Relaxed structures: CsCo2P2

In CsCo2P2, every Cs atom was replaced by K, Rb, Ce or Eu. Each began in the structure of CsCo2P2, and the atoms and the lattice relaxed within its symmetry.

CsCo2P2 (I4/mmm), relaxed in vdW-DF3-opt1 (Quantum ESPRESSO):
{"group": "I4/mmm", "cell": {"a": 3.637, "c": 14.311}, "sites": [["Co", "4d", 0, 0.5, 0.25], ["Cs", "2a", 0, 0, 0], ["P", "4e", 0, 0, 0.3337]]}

CsCo2P2 (I4/mmm), relaxed in BLYP (SIESTA):
{"group": "I4/mmm", "cell": {"a": 3.802, "c": 14.795}, "sites": [["Co", "4d", 0, 0.5, 0.25], ["Cs", "2a", 0, 0, 0], ["P", "4e", 0, 0, 0.3303]]}

KCo2P2 (I4/mmm), relaxed in PBEsol (our DFT code):
{"group": "I4/mmm", "cell": {"a": 3.618, "c": 13.036}, "sites": [["Co", "4d", 0, 0.5, 0.25], ["K", "2a", 0, 0, 0], ["P", "4e", 0, 0, 0.3425]]}

RbCo2P2 (I4/mmm), relaxed in PBEsol (our DFT code):
{"group": "I4/mmm", "cell": {"a": 3.627, "c": 13.654}, "sites": [["Co", "4d", 0, 0.5, 0.25], ["P", "4e", 0, 0, 0.3379], ["Rb", "2a", 0, 0, 0]]}

RbCo2P2 (I4/mmm), relaxed in vdW-DF3-opt1 (Quantum ESPRESSO):
{"group": "I4/mmm", "cell": {"a": 3.622, "c": 13.643}, "sites": [["Co", "4d", 0, 0.5, 0.25], ["P", "4e", 0, 0, 0.3384], ["Rb", "2a", 0, 0, 0]]}

RbCo2P2 (I4/mmm), relaxed in r2SCAN (our DFT code):
{"group": "I4/mmm", "cell": {"a": 3.648, "c": 13.894}, "sites": [["Co", "4d", 0, 0.5, 0.25], ["P", "4e", 0, 0, 0.3359], ["Rb", "2a", 0, 0, 0]]}

RbCo2P2 (I4/mmm), relaxed in HSE06 (our DFT code):
{"group": "I4/mmm", "cell": {"a": 3.629, "c": 13.805}, "sites": [["Co", "4d", 0, 0.5, 0.25], ["P", "4e", 0, 0, 0.3348], ["Rb", "2a", 0, 0, 0]]}

RbCo2P2 (I4/mmm), relaxed in BLYP (SIESTA):
{"group": "I4/mmm", "cell": {"a": 3.785, "c": 14.033}, "sites": [["Co", "4d", 0, 0.5, 0.25], ["P", "4e", 0, 0, 0.3352], ["Rb", "2a", 0, 0, 0]]}

EuCo2P2 (I4/mmm), spin-polarized, relaxed in HSE06 (our DFT code):
{"group": "I4/mmm", "cell": {"a": 3.901, "c": 9.928}, "sites": [["Co", "4d", 0, 0.5, 0.25], ["Eu", "2a", 0, 0, 0], ["P", "4e", 0, 0, 0.3541]]}

RbCo2P2 (I4/mmm), held on the lattice of CsCo2P2, relaxed in PBEsol (our DFT code):
{"group": "I4/mmm", "cell": {"a": 3.64, "c": 14.289}, "sites": [["Co", "4d", 0, 0.5, 0.25], ["P", "4e", 0, 0, 0.3345], ["Rb", "2a", 0, 0, 0]]}

RbCo2P2 (I4/mmm), held on the lattice of CsCo2P2, relaxed in r2SCAN (our DFT code):
{"group": "I4/mmm", "cell": {"a": 3.669, "c": 14.595}, "sites": [["Co", "4d", 0, 0.5, 0.25], ["P", "4e", 0, 0, 0.3321], ["Rb", "2a", 0, 0, 0]]}

RbCo2P2 (I4/mmm), held on the lattice of CsCo2P2, relaxed in HSE06 (our DFT code):
{"group": "I4/mmm", "cell": {"a": 3.647, "c": 14.456}, "sites": [["Co", "4d", 0, 0.5, 0.25], ["P", "4e", 0, 0, 0.3313], ["Rb", "2a", 0, 0, 0]]}
